Relaxed structures: amorphous Ge20Se40Te40

A learned potential made each cell by melting and quenching, and DFT then relaxed it at 0 K.

A cell of the glass, with its volume free (Ge20Se40Te40), relaxed in r2SCAN+rVV10:
100
Lattice="15.0067 0 0 0 15.0067 0 0 0 15.0067" pbc="T T T"
Te 11.966 13.4 0.137
Se 8.038 12.242 0.228
Te 14.484 5.987 0.279
Te 9.145 6.049 0.421
Se 6.892 4.532 0.524
Te 4.804 2.163 0.652
Te 11.635 8.991 0.674
Te 14.028 1.969 1.468
Te 8.786 8.528 1.457
Te 0.814 13.158 1.948
Te 1.647 8.382 1.985
Ge 8.682 13.292 2.251
Te 1.369 0.775 2.487
Te 11.027 14.513 2.476
Te 3.073 6.095 2.603
Se 6.911 14.876 2.642
Se 5.362 9.552 2.69
Ge 6.847 4.266 2.896
Te 4.645 2.897 3.296
Te 12.511 8.543 3.276
Te 12.353 11.367 3.333
Se 8.885 11.287 3.581
Se 8.773 3.112 3.696
Ge 5.012 7.434 3.749
Te 12.167 4.084 4.074
Se 7.036 6.23 4.178
Ge 6.68 10.716 4.34
Ge 7.785 1.099 4.488
Te 14.838 3.708 4.681
Se 5.406 12.661 4.851
Te 0.365 7.156 5.008
Te 14.655 1.008 5.238
Te 2.034 10.615 5.496
Se 9.408 0.044 5.849
Te 12.779 12.056 5.948
Se 4.325 7.985 5.955
Te 0.457 12.802 5.998
Se 6.059 1.429 6.099
Te 11.233 5.67 6.072
Te 7.381 9.284 6.395
Ge 2.467 6.583 6.537
Se 3.067 4.297 6.812
Te 13.838 8.244 7.016
Te 9.775 10.575 7.011
Se 12.877 1.22 7.155
Ge 5.276 12.668 7.193
Ge 7.727 0.439 7.521
Se 3.268 13.925 7.534
Ge 1.056 9.507 7.641
Se 10.786 3.916 7.992
Te 6.851 4.911 8.1
Se 4.772 10.725 8.471
Se 7.056 13.434 8.534
Se 14.465 4.715 8.582
Se 2.283 7.68 8.634
Ge 14.051 2.371 8.827
Ge 1.709 3.976 8.779
Se 10.209 7.383 8.771
Se 1.316 1.648 9.002
Ge 3.032 12.182 9.149
Ge 9.205 5.28 9.181
Se 4.585 1.704 9.275
Te 13.44 13.076 9.357
Te 10.976 14.373 9.445
Se 8.528 1.566 9.498
Se 9.413 10.996 9.505
Se 0.959 11.065 9.468
Ge 6.578 2.926 9.729
Se 6.705 7.981 9.85
Ge 8.908 8.776 10.179
Se 2.802 4.935 10.666
Se 12.878 1.874 10.839
Te 12.928 8.957 10.941
Ge 3.934 2.913 11.231
Se 3.434 13.334 11.195
Se 9.194 4.862 11.6
Se 0.151 7.923 11.56
Se 3.487 9.391 11.601
Te 13.202 11.603 11.734
Ge 5.797 8.881 11.848
Se 6.108 3.465 12.012
Te 10.79 13.97 12.265
Te 14.427 3.235 12.393
Se 6.605 11.067 12.359
Se 9.409 8.757 12.512
Ge 4.262 11.512 12.457
Te 10.071 1.65 12.67
Se 2.652 1.634 12.792
Ge 8.29 6.688 12.939
Se 5.968 7.116 13.412
Te 12.642 5.085 13.47
Ge 0.167 8.161 13.944
Te 6.766 14.183 14.09
Te 13.577 0.643 14.163
Te 1.53 13.296 14.318
Te 2.707 3.571 14.452
Se 2.449 8.577 14.558
Se 3.852 12.143 14.681
Te 8.451 1.192 14.814
Se 14.036 10.052 14.75

A cell of the glass, with its volume free (Ge20Se40Te40), relaxed in r2SCAN+rVV10:
100
Lattice="14.9535 0 0 0 14.9535 0 0 0 14.9535" pbc="T T T"
Te 9.545 1.733 0.26
Te 11.61 13.744 0.53
Se 13.385 10.091 0.886
Te 8.536 6.512 0.962
Te 13.783 0.559 1.059
Se 0.191 6.166 1.082
Se 4.882 10.868 1.107
Ge 3.022 9.377 1.225
Te 7.091 1.106 1.39
Se 1.306 12.935 1.376
Se 4.09 7.264 1.511
Te 3.268 3.487 1.787
Te 11.103 5.299 2.048
Ge 2.272 5.88 2.192
Ge 0.003 11.166 2.3
Se 9.774 9.077 2.364
Te 0.733 2.6 2.498
Se 1.533 9.5 3.063
Se 7.674 12.094 3.256
Ge 14.335 6.204 3.364
Ge 5.603 10.904 3.368
Ge 10.956 7.372 3.581
Te 6.253 3.872 3.72
Te 11.448 12.873 3.719
Se 12.937 4.384 3.799
Se 13.136 8.173 4.034
Ge 8.505 10.032 4.18
Te 1.508 0.611 4.285
Se 6.403 8.884 4.334
Te 9.149 0.762 4.406
Se 1.548 6.26 4.429
Se 5.282 0.33 4.539
Se 3.718 11.672 4.603
Te 13.966 11.978 4.552
Te 8.843 3.483 4.708
Te 9.137 6.771 5.426
Te 14.045 0.819 5.586
Te 5.048 5.298 5.738
Ge 4.693 13.398 5.841
Ge 7.165 0.212 6.013
Te 9.928 9.973 6.393
Te 10.484 12.699 6.363
Se 1.118 4.022 6.655
Se 1.252 10.742 6.895
Se 6.742 12.992 6.967
Te 3.601 3.322 7.052
Se 2.891 14.351 7.054
Se 14.563 7.57 7.433
Se 12.194 4.638 7.593
Ge 10.218 5.92 7.664
Se 6.564 1.704 7.796
Te 0.257 1.953 7.879
Te 13.364 13.042 7.994
Se 10.534 1.36 8.108
Se 4.11 7.976 8.115
Te 6.536 8.789 8.156
Ge 2.067 12.514 8.284
Se 8.24 4.885 8.484
Ge 14.884 9.652 8.534
Ge 8.584 2.545 8.747
Ge 12.975 6.527 8.857
Se 10.879 7.667 9.124
Se 12.838 10.746 9.096
Se 4.039 11.772 9.33
Se 0.401 13.564 9.595
Ge 3.439 9.515 9.814
Se 9.301 13.07 10.039
Te 4.198 4.086 10.067
Ge 1.361 5.783 10.224
Ge 10.15 0.346 10.285
Te 1.65 3.011 10.569
Se 1.185 9.339 10.562
Ge 6.652 8.356 10.728
Se 13.843 5.961 10.943
Te 13.13 2.693 10.979
Se 8.597 1.988 11.073
Te 7.059 13.131 11.236
Se 6.876 6.009 11.307
Te 12.331 0.097 11.613
Se 8.624 9.286 11.71
Se 4.702 9.188 11.803
Te 12.646 8.878 12.085
Se 1.813 6.319 12.649
Te 10.981 5.052 12.778
Se 14.634 12.433 12.837
Te 3.396 13.27 12.809
Te 3.587 4.529 12.942
Se 11.235 10.875 12.857
Se 14.42 3.031 13.13
Te 5.765 6.212 13.589
Te 7.75 12.643 13.814
Te 5.774 1.543 13.872
Te 7.585 9.841 13.953
Se 1.929 9.628 14.097
Te 3.22 0.706 14.239
Te 8.544 4.349 14.194
Te 12.021 7.155 14.196
Ge 1.587 11.999 14.166
Ge 12.873 11.799 14.282
Te 12.619 2.843 14.943

A cell of the glass, with its volume free (Ge20Se40Te40), relaxed in r2SCAN+rVV10:
100
Lattice="14.9167 0 0 0 14.9167 0 0 0 14.9167" pbc="T T T"
Ge 6.663 4.259 0.111
Te 11.607 1.048 0.399
Se 7.885 6.374 0.482
Se 6.351 12.638 0.56
Te 1.561 14.404 0.615
Te 3.913 1.007 0.807
Te 7.677 1.97 1.015
Te 14.722 1.56 1.138
Se 2.916 10.996 1.426
Ge 4.284 6.781 1.489
Se 12.018 10.219 1.5
Te 9.765 9.005 1.711
Te 14.441 5.377 1.854
Te 0.486 10.423 1.929
Se 5.205 4.619 1.994
Se 5.757 8.512 2.28
Se 9.65 13.25 2.323
Se 2.416 7.301 2.877
Te 9.432 4.299 3.013
Ge 3.639 9.348 2.991
Te 2.607 3.052 3.069
Ge 11.401 11.858 3.14
Te 12.449 6.305 3.545
Se 13.119 13.443 3.471
Se 4.409 13.822 3.73
Te 10.605 1.904 3.758
Te 0.229 1.871 3.875
Te 7.073 10.967 3.968
Te 0.098 11.908 4.211
Te 6.494 0.271 4.279
Ge 8.267 13.255 4.276
Se 7.622 6.964 4.575
Se 10.508 10.565 4.959
Ge 4.968 11.935 5.117
Te 14.061 8.016 5.198
Se 3.345 10.185 5.218
Te 4.043 2.588 5.438
Te 9.786 5.717 5.427
Te 12.243 3.402 5.64
Te 0.86 4.727 5.888
Te 4.898 5.125 5.903
Ge 12.32 9.639 6.254
Te 7.486 8.673 6.449
Te 9.744 13.596 6.401
Se 8.374 2.558 6.867
Te 2.023 13.571 6.921
Te 2.739 6.327 7.24
Se 5.916 12.47 7.243
Se 12.069 1.586 7.445
Se 13.197 11.474 7.513
Se 8.17 0.309 7.603
Te 13.902 5.349 7.766
Se 11.327 8.136 7.8
Ge 4.253 13.814 8.26
Ge 10.191 2.695 8.375
Te 0.8 1.628 8.471
Se 5.024 1.105 8.628
Te 4.668 8.721 8.686
Te 6.965 7.158 8.769
Se 1.309 10.009 8.93
Se 10.717 4.931 9.056
Te 9.748 9.755 9.094
Ge 1.574 12.374 9.195
Ge 11.861 11.19 9.51
Ge 3.075 1.937 9.773
Te 14.543 3.631 9.932
Te 8.428 12.612 9.883
Te 11.041 13.578 10.122
Se 3.55 4.211 10.245
Se 3.593 12.871 10.342
Te 14.58 13.718 10.377
Se 9.559 1.8 10.498
Ge 2.008 9.311 11.103
Ge 10.321 3.949 11.189
Se 1.09 7.119 11.205
Se 4.391 9.271 11.191
Se 12.996 10.023 11.279
Se 6.916 13.502 11.816
Se 2.856 1.136 12.029
Se 8.505 5.163 12.041
Ge 14.316 11.799 12.103
Ge 3.438 3.406 12.51
Se 12.244 4.164 12.614
Se 5.735 3.923 12.835
Se 1.468 10.842 12.849
Se 10.797 8.075 12.955
Te 13.16 0.461 13.127
Se 7.215 9.66 13.195
Ge 1.68 6.558 13.467
Ge 7.599 12.003 13.542
Se 9.973 11.893 13.737
Se 1.624 4.205 13.829
Ge 9.671 6.171 13.835
Te 9.153 0.881 13.894
Te 4.065 7.487 13.916
Se 13.536 12.958 14.047
Te 4.659 13.84 13.964
Ge 9.41 9.619 14.101
Se 11.161 4.539 14.691
Te 14.433 7.273 14.719

A cell of the glass, with its volume free (Ge20Se40Te40), relaxed in r2SCAN+rVV10:
100
Lattice="14.8685 0 0 0 14.8685 0 0 0 14.8685" pbc="T T T"
Te 9.27 11.289 0.097
Se 1.207 12.827 0.361
Se 4.637 6.155 0.54
Te 9.689 8.004 0.526
Te 3.224 2.195 0.621
Se 12.351 14.422 0.63
Se 14.178 3.145 0.674
Te 2.059 9.208 0.982
Se 7.644 0.18 1.156
Te 6.214 11.285 1.842
Ge 1.248 3.371 1.939
Ge 0.459 11.105 1.861
Ge 13.995 0.924 1.954
Te 13.042 7.966 2.032
Te 12.745 10.683 1.981
Te 3.602 0.167 2.392
Se 6.624 2.933 2.413
Se 1.683 5.621 2.683
Se 10.049 1.577 2.779
Ge 7.534 13.349 2.84
Te 3.608 8.894 3.288
Se 9.718 5.351 3.516
Se 8.068 8.69 3.504
Se 9.491 12.193 3.498
Ge 8.634 3.221 3.706
Ge 5.422 1.378 3.791
Te 12.347 1.911 3.88
Te 3.486 11.544 3.988
Se 0.928 11.697 4.13
Se 0.901 2.416 4.171
Se 5.932 5.883 4.403
Ge 13.336 7.594 4.6
Ge 0.704 4.754 4.67
Ge 8.149 6.647 4.727
Se 13.239 5.22 4.801
Se 6.599 14.405 4.804
Se 0.597 8.418 5.256
Se 4.24 2.633 5.453
Te 7.352 10.202 5.451
Te 12.944 13.77 5.57
Te 10.173 13.852 5.589
Se 11.592 8.747 5.699
Se 8.096 2.994 6.027
Ge 6 4.127 5.986
Te 5.135 8.912 6.45
Te 1.527 14.145 6.441
Se 1.964 5.21 6.664
Se 8.726 6.924 7.014
Ge 0.802 7.187 7.256
Te 14.063 2.606 7.717
Te 10.233 1.071 7.811
Te 10.218 11.472 7.782
Ge 12.692 12.352 7.758
Ge 6.519 7.163 7.882
Ge 12.597 8.868 7.882
Te 3.216 12.522 7.905
Te 1.671 1.533 8.075
Se 5.48 5.015 8.144
Se 14.235 10.575 8.067
Te 5.811 0.807 8.248
Se 13.638 6.782 8.46
Se 2.351 8.389 8.63
Te 8.072 14.248 8.718
Te 6.342 10.578 9.139
Se 10.784 9.361 9.32
Se 13.347 13.633 9.683
Ge 11.855 0.586 9.802
Se 13.075 2.638 10.04
Te 9.388 3.955 10.01
Se 6.629 8.12 10.061
Te 1.977 11.963 10.296
Te 5.583 2.288 10.541
Te 1.65 4.981 10.593
Ge 1.59 7.586 10.749
Te 7.105 12.227 11.232
Te 10.163 6.311 11.362
Se 14.427 8.589 11.478
Se 10.495 0.224 11.716
Te 2.498 14.187 11.895
Ge 9.738 2.484 12.126
Se 5.757 5.424 12.05
Se 3.232 8.309 12.317
Te 9.896 10.751 12.294
Te 5.743 0.305 12.439
Te 0.103 0.556 12.496
Te 12.458 5.28 12.468
Se 5.306 11.07 12.767
Se 13.31 11.715 12.888
Se 1.878 4.748 13.116
Te 0.65 10.384 13.102
Ge 3.8 6.141 13.205
Te 11.444 8.52 13.296
Te 7.57 2.491 13.682
Se 11.429 3.257 13.651
Te 8.564 13.781 13.984
Ge 14.079 13.615 14.131
Ge 6.728 6.033 14.174
Se 7.46 8.294 14.185
Te 4.891 12.649 14.682
Se 8.523 4.72 14.854

A cell of the glass, with its volume free (Ge20Se40Te40), relaxed in r2SCAN+rVV10:
100
Lattice="14.9352 0 0 0 14.9352 0 0 0 14.9352" pbc="T T T"
Te 5.656 6.732 0.307
Te 5.448 9.596 0.336
Se 10.232 10.918 0.26
Te 6.743 3.674 0.362
Ge 12.49 1.112 0.503
Te 2.52 4.437 0.452
Se 1.526 9.346 0.492
Te 12.332 8.547 0.684
Te 13.909 6.226 0.781
Te 2.904 13.175 1.016
Se 9.007 4.56 1.329
Se 11.616 13.973 1.276
Se 0.42 13.214 1.795
Se 3.89 5.947 2.038
Se 12.395 2.781 2.211
Te 9.586 7.646 2.556
Te 7.192 12.526 2.643
Se 9.03 0.831 2.723
Te 2.634 1.743 3.349
Te 0.904 3.876 3.344
Ge 8.338 4.554 3.599
Te 6.291 10.156 3.604
Ge 10.832 1.94 3.79
Te 5.518 14.437 3.787
Te 0.282 7.591 3.92
Se 6.33 3.293 3.968
Te 1.108 14.459 3.95
Se 11.18 8.653 4.281
Ge 7.413 1.176 4.421
Se 7.928 6.747 4.363
Se 10.336 12.474 4.806
Se 12.345 0.498 4.922
Se 10.036 3.75 5.087
Te 13.293 6.106 5.182
Se 3.818 6.518 5.271
Ge 9.906 10.22 5.529
Se 1.092 9.115 5.817
Te 14.712 3.804 5.908
Se 14.108 12.234 5.951
Te 7.426 9.797 6.141
Se 8.442 0.865 6.551
Te 5.912 5.61 6.565
Ge 11.831 12.374 6.644
Ge 2.692 7.748 6.91
Te 6.936 13.723 7.115
Te 2.872 3.019 7.153
Ge 12.418 0.771 7.283
Se 2.581 12.978 7.284
Se 11.254 10.227 7.521
Se 14.796 0.745 7.604
Ge 0.251 13.345 7.77
Se 4.241 9.258 7.935
Te 5.484 2.704 7.966
Se 11.607 2.884 7.978
Se 11.34 13.902 8.375
Se 1.534 6.737 8.731
Te 9.756 7.26 8.707
Te 8.171 4.946 8.844
Te 6.162 6.902 9.064
Te 0.249 10.036 9.144
Ge 2.195 4.458 9.194
Te 12.252 6.263 9.233
Te 3.609 12.628 9.584
Ge 2.823 10.134 9.707
Te 8.708 10.63 9.667
Te 7.634 13.251 9.688
Se 5.43 0.809 9.801
Se 14.622 12.384 9.883
Se 14.912 4.207 10.007
Ge 11.511 2.527 10.355
Se 9.37 1.468 10.614
Te 1.803 0.556 10.835
Se 3.837 4.295 10.933
Se 13.093 0.896 11.037
Ge 3.951 1.94 11.3
Ge 0.032 2.305 11.409
Te 11.682 4.863 11.529
Se 11.423 9.997 11.589
Te 3.661 8.625 11.676
Te 7.386 10.3 12.091
Se 14.623 8.192 12.233
Se 10.813 13.378 12.187
Te 7.444 6.868 12.49
Te 7.721 4.124 12.731
Ge 9.818 0.519 12.753
Ge 9.677 9.713 13.178
Ge 13.069 9.589 13.294
Te 2.74 12.491 13.297
Se 2.321 5.993 13.397
Te 5.899 14.17 13.493
Se 0.004 3.121 13.642
Se 9.649 7.431 13.844
Te 4.38 1.552 13.86
Se 11.007 2.217 13.933
Ge 3.274 9.979 13.89
Se 13.872 11.796 13.857
Ge 0.693 7.471 14.257
Ge 11.673 12.609 14.26
Se 8.098 0.189 14.361
Te 0.067 0.833 14.817

A cell of the glass, with its volume free (Ge20Se40Te40), relaxed in r2SCAN+rVV10:
100
Lattice="14.8336 0 0 0 14.8336 0 0 0 14.8336" pbc="T T T"
Se 10.608 12.401 0.216
Te 8.998 5.722 0.351
Se 5.782 2.798 0.507
Te 13.17 8.49 0.491
Te 3.892 11.398 0.517
Se 9.303 1.535 0.716
Se 0.651 1.868 0.738
Ge 14.053 14.815 0.748
Ge 8.971 14.022 0.911
Te 4.664 6.46 1.024
Te 6.332 10.032 1.266
Se 12.174 3.882 1.379
Te 0.655 12.736 1.381
Te 0.96 5.486 1.676
Ge 11.107 1.909 2.219
Ge 14.363 3.34 2.204
Te 3.959 14.559 2.313
Ge 5.453 4.261 2.361
Se 9.555 9.297 2.432
Ge 10.248 11.585 2.421
Se 12.486 0.029 2.529
Se 8.667 13.217 3.149
Se 1.656 14.013 3.347
Te 2.907 9.085 3.353
Se 12.324 11.512 3.563
Se 3.58 3.649 3.707
Se 7.349 4.735 3.692
Te 11.367 6.053 3.888
Ge 4.255 1.398 4.251
Se 10.218 2.258 4.374
Te 14.618 6.82 4.356
Se 1.134 10.51 4.384
Te 14.336 2.785 4.73
Se 2.401 6.911 4.656
Se 6.55 9.376 4.704
Ge 8.939 9.24 4.785
Se 6.536 1.217 4.851
Ge 11.933 3.746 5.15
Te 5.757 7.089 5.56
Ge 6.766 3.459 5.689
Ge 11.515 11.874 5.764
Se 2.719 1.036 6.04
Se 9.199 11.329 5.972
Te 10.371 7.472 6.098
Se 4.305 12.271 6.139
Ge 2.037 11.566 6.33
Te 11.858 14.296 6.623
Se 4.735 4.321 6.719
Se 0.406 13.33 6.667
Se 12.781 10.282 6.975
Te 14.049 7.257 7.052
Se 8.553 3.581 7.185
Ge 3.942 14.287 7.37
Te 4.081 8.148 7.527
Te 11.821 3.84 7.74
Te 1.022 5.409 7.959
Te 9.458 14.408 7.978
Se 5.951 0.372 8.242
Ge 14.38 11.665 8.15
Se 1.524 10.328 8.304
Te 14.359 2.998 8.427
Te 7.777 5.754 8.622
Te 5.84 9.718 8.855
Te 5.411 4.387 9.192
Te 9.43 11.51 9.348
Se 2.539 2.827 9.441
Se 2.793 13.894 9.412
Se 13.622 0.168 9.835
Te 9.821 8.712 9.958
Te 12.839 9.247 9.953
Se 7.127 8.046 10.339
Ge 4.902 14.573 10.29
Te 10.564 0.798 10.382
Te 13.377 12.297 10.445
Te 1.329 6.731 10.529
Te 9.807 4.347 11.03
Se 8.127 1.001 11.244
Te 13.494 6.828 11.165
Se 5.873 12.613 11.209
Ge 2.824 2.255 11.647
Se 9.639 12.17 11.858
Ge 14.269 0.848 12.011
Se 5 1.377 12.042
Ge 7.797 13.644 12.174
Se 13.763 3.169 12.286
Se 5.929 5.52 12.361
Se 1.678 0.35 12.542
Te 9.93 6.659 12.7
Te 11.279 2.758 12.792
Te 3.326 10.564 12.827
Se 2.456 3.985 13.315
Te 2.047 8 13.417
Se 12.919 14.408 13.508
Te 7.127 9.331 13.597
Te 0.253 10.032 13.83
Te 11.104 9.423 13.911
Ge 4.64 4.454 14.031
Te 14.355 6.05 14.183
Ge 6.858 6.793 14.202
Se 7.018 13.731 14.441
